Relaxed crystal structures

MgHgBr2 (R-3m), relaxed in r2SCAN+rVV10:
{"group": "R-3m", "cell": {"a": 3.777, "c": 28.048}, "sites": [["Br", "6c", 0, 0, 0.2208], ["Hg", "3a", 0, 0, 0], ["Mg", "3b", 0, 0, 0.5]]}

KCuH2 (R-3m), relaxed in r2SCAN+rVV10:
{"group": "R-3m", "cell": {"a": 4.138, "c": 15.919}, "sites": [["H", "6c", 0, 0, 0.0952], ["Cu", "3a", 0, 0, 0], ["K", "3b", 0, 0, 0.5]]}

LiCuCl2 (R-3m), relaxed in r2SCAN:
{"group": "R-3m", "cell": {"a": 3.723, "c": 20.784}, "sites": [["Cl", "6c", 0, 0, 0.1012], ["Cu", "3a", 0, 0, 0], ["Li", "3b", 0, 0, 0.5]]}
